Relaxed surfaces of Nb12N13 (I-4m2)

Miller indices refer to the conventional cell with roughly a = 2.9 Å, c = 62.7 Å. A slab's termination, or an adsorbate's site, needn't be the most stable one. Unless it was free, the lattice is the bulk crystal's, which may come from another functional.

A (001) slab (13 N and 12 Nb atoms), relaxed in RPBE:
25
Lattice="2.9393 0 0 0 2.9393 0 0 0 44.8137" pbc="T T F"
N 0 0 7.368
Nb 1.47 1.47 7.968
N 0 1.47 9.755
Nb 1.47 0 10.603
N 0 0 12.335
Nb 1.47 1.47 13.195
N 0 1.47 14.917
Nb 1.47 0 15.782
N 0 0 17.496
Nb 1.47 1.47 18.369
N 0 1.47 20.064
Nb 1.47 0 20.985
N 0 0 22.407
Nb 0 1.47 23.829
N 1.47 0 24.75
Nb 1.47 1.47 26.445
N 0 0 27.317
Nb 0 1.47 29.031
N 1.47 0 29.897
Nb 1.47 1.47 31.619
N 0 0 32.478
Nb 0 1.47 34.211
N 1.47 0 35.058
Nb 1.47 1.47 36.845
N 0 0 37.445

A (001) slab with CO added as an adsorbate (1 C, 65 N, 60 Nb and 1 O atoms), relaxed in RPBE with the first 65 atoms held:
127
Lattice="2.9393 5.8786 0 -5.8786 2.9393 0 0 0 44.8137" pbc="T T F"
N 0 0 6.118
N -2.939 2.939 6.118
N 0 2.939 6.118
N -2.939 5.879 6.118
N 0 5.879 6.118
Nb -1.47 1.47 6.718
Nb -4.409 4.409 6.718
Nb -1.47 4.409 6.718
Nb 1.47 4.409 6.718
Nb -1.47 7.348 6.718
N -2.939 1.47 8.505
N 0 1.47 8.505
N -2.939 4.409 8.505
N 0 4.409 8.505
N -2.939 7.348 8.505
Nb -4.409 2.939 9.353
Nb -1.47 2.939 9.353
Nb 1.47 2.939 9.353
Nb -1.47 5.879 9.353
Nb 1.47 5.879 9.353
N 0 0 11.085
N -2.939 2.939 11.085
N 0 2.939 11.085
N -2.939 5.879 11.085
N 0 5.879 11.085
Nb -1.47 1.47 11.945
Nb -4.409 4.409 11.945
Nb -1.47 4.409 11.945
Nb 1.47 4.409 11.945
Nb -1.47 7.348 11.945
N -2.939 1.47 13.667
N 0 1.47 13.667
N -2.939 4.409 13.667
N 0 4.409 13.667
N -2.939 7.348 13.667
Nb -4.409 2.939 14.532
Nb -1.47 2.939 14.532
Nb 1.47 2.939 14.532
Nb -1.47 5.879 14.532
Nb 1.47 5.879 14.532
N 0 0 16.246
N -2.939 2.939 16.246
N 0 2.939 16.246
N -2.939 5.879 16.246
N 0 5.879 16.246
Nb -1.47 1.47 17.119
Nb -4.409 4.409 17.119
Nb -1.47 4.409 17.119
Nb 1.47 4.409 17.119
Nb -1.47 7.348 17.119
N -2.939 1.47 18.814
N 0 1.47 18.814
N -2.939 4.409 18.814
N 0 4.409 18.814
N -2.939 7.348 18.814
Nb -4.409 2.939 19.735
Nb -1.47 2.939 19.735
Nb 1.47 2.939 19.735
Nb -1.47 5.879 19.735
Nb 1.47 5.879 19.735
N 0 0 21.157
N -2.939 2.939 21.157
N 0 2.939 21.157
N -2.939 5.879 21.157
N 0 5.879 21.157
Nb -2.939 1.47 22.578
Nb 0 1.47 22.578
Nb -2.939 4.409 22.578
Nb 0 4.409 22.578
Nb -2.939 7.348 22.578
N -4.409 2.939 23.5
N -1.47 2.939 23.5
N 1.47 2.939 23.5
N -1.47 5.879 23.5
N 1.47 5.879 23.5
Nb -1.47 1.469 25.193
Nb -4.409 4.409 25.193
Nb -1.47 4.409 25.193
Nb 1.47 4.409 25.193
Nb -1.47 7.348 25.193
N 0 0 26.065
N -2.939 2.939 26.065
N 0 2.939 26.065
N -2.939 5.879 26.065
N 0 5.878 26.065
Nb -2.939 1.47 27.775
Nb 0 1.469 27.776
Nb -2.939 4.409 27.775
Nb 0 4.409 27.775
Nb -2.939 7.348 27.775
N -4.409 2.939 28.64
N -1.47 2.94 28.64
N 1.469 2.939 28.64
N -1.47 5.878 28.64
N 1.47 5.879 28.64
Nb -1.47 1.47 30.353
Nb -4.409 4.409 30.353
Nb -1.471 4.41 30.353
Nb 1.469 4.409 30.351
Nb -1.469 7.347 30.353
N -5.876 2.94 31.213
N -2.939 2.939 31.216
N -0.003 2.938 31.213
N -2.94 5.878 31.21
N 0 5.88 31.21
Nb -2.939 1.471 32.936
Nb 0 1.47 32.929
Nb -2.94 4.408 32.936
Nb -0.002 4.408 32.922
Nb -2.937 7.349 32.922
N -4.396 2.934 33.82
N -1.483 2.944 33.82
N 1.467 2.939 33.767
N -1.47 5.879 33.764
N 1.472 5.879 33.767
Nb -1.423 1.398 35.507
Nb 1.469 4.409 35.527
Nb -4.456 4.481 35.507
Nb -1.405 4.462 35.508
Nb -1.535 7.295 35.508
N 0 0.006 36.15
N -2.937 5.878 36.139
N -0.003 5.88 36.139
N 0 2.933 36.15
N -2.939 2.939 36.541
C -2.94 2.941 37.792
O -2.938 2.941 38.963

A (001) slab with CO added as an adsorbate (1 C, 65 N, 60 Nb and 1 O atoms), relaxed in RPBE with the first 65 atoms held:
127
Lattice="2.9393 5.8786 0 -5.8786 2.9393 0 0 0 44.8137" pbc="T T F"
N 0 0 6.118
N -2.939 2.939 6.118
N 0 2.939 6.118
N -2.939 5.879 6.118
N 0 5.879 6.118
Nb -1.47 1.47 6.718
Nb -4.409 4.409 6.718
Nb -1.47 4.409 6.718
Nb 1.47 4.409 6.718
Nb -1.47 7.348 6.718
N -2.939 1.47 8.505
N 0 1.47 8.505
N -2.939 4.409 8.505
N 0 4.409 8.505
N -2.939 7.348 8.505
Nb -4.409 2.939 9.353
Nb -1.47 2.939 9.353
Nb 1.47 2.939 9.353
Nb -1.47 5.879 9.353
Nb 1.47 5.879 9.353
N 0 0 11.085
N -2.939 2.939 11.085
N 0 2.939 11.085
N -2.939 5.879 11.085
N 0 5.879 11.085
Nb -1.47 1.47 11.945
Nb -4.409 4.409 11.945
Nb -1.47 4.409 11.945
Nb 1.47 4.409 11.945
Nb -1.47 7.348 11.945
N -2.939 1.47 13.667
N 0 1.47 13.667
N -2.939 4.409 13.667
N 0 4.409 13.667
N -2.939 7.348 13.667
Nb -4.409 2.939 14.532
Nb -1.47 2.939 14.532
Nb 1.47 2.939 14.532
Nb -1.47 5.879 14.532
Nb 1.47 5.879 14.532
N 0 0 16.246
N -2.939 2.939 16.246
N 0 2.939 16.246
N -2.939 5.879 16.246
N 0 5.879 16.246
Nb -1.47 1.47 17.119
Nb -4.409 4.409 17.119
Nb -1.47 4.409 17.119
Nb 1.47 4.409 17.119
Nb -1.47 7.348 17.119
N -2.939 1.47 18.814
N 0 1.47 18.814
N -2.939 4.409 18.814
N 0 4.409 18.814
N -2.939 7.348 18.814
Nb -4.409 2.939 19.735
Nb -1.47 2.939 19.735
Nb 1.47 2.939 19.735
Nb -1.47 5.879 19.735
Nb 1.47 5.879 19.735
N 0 0 21.157
N -2.939 2.939 21.157
N 0 2.939 21.157
N -2.939 5.879 21.157
N 0 5.879 21.157
Nb -2.939 1.47 22.579
Nb 0 1.47 22.579
Nb -2.939 4.409 22.579
Nb 0 4.409 22.579
Nb -2.939 7.348 22.579
N -4.409 2.939 23.5
N -1.47 2.939 23.5
N 1.47 2.939 23.5
N -1.47 5.879 23.5
N 1.47 5.879 23.5
Nb -1.47 1.47 25.194
Nb -4.409 4.409 25.195
Nb -1.47 4.409 25.194
Nb 1.469 4.409 25.194
Nb -1.47 7.349 25.194
N 0 0 26.067
N -2.94 2.939 26.067
N 0 2.939 26.067
N -2.94 5.879 26.067
N 0 5.879 26.067
Nb -2.94 1.469 27.78
Nb 0 1.469 27.78
Nb -2.94 4.409 27.78
Nb 0 4.409 27.78
Nb -2.94 7.348 27.78
N -4.409 2.939 28.646
N -1.47 2.939 28.646
N 1.469 2.939 28.646
N -1.47 5.878 28.645
N 1.469 5.879 28.645
Nb -1.469 1.469 30.367
Nb -4.409 4.409 30.37
Nb -1.471 4.409 30.368
Nb 1.469 4.409 30.366
Nb -1.47 7.348 30.366
N 0 0 31.226
N -2.939 2.94 31.227
N -0.001 2.939 31.227
N -2.94 5.878 31.226
N -0.001 5.878 31.224
Nb -2.941 1.472 32.954
Nb 0.006 1.47 32.962
Nb -2.946 4.41 32.962
Nb 0 4.407 32.954
Nb -2.94 7.349 32.956
N -4.409 2.936 33.812
N -1.47 2.94 33.799
N 1.468 2.944 33.812
N -1.473 5.876 33.799
N 1.472 5.882 33.799
Nb -1.469 1.467 35.578
Nb -1.471 4.413 35.578
Nb 1.465 4.413 35.577
Nb -1.466 7.345 35.576
Nb -4.41 4.41 35.698
N -2.922 2.912 36.199
N -0.019 2.968 36.199
N -2.916 5.9 36.196
N -0.001 5.879 36.183
N 2.914 5.859 36.196
C -4.411 4.409 38.049
O -4.415 4.411 39.191
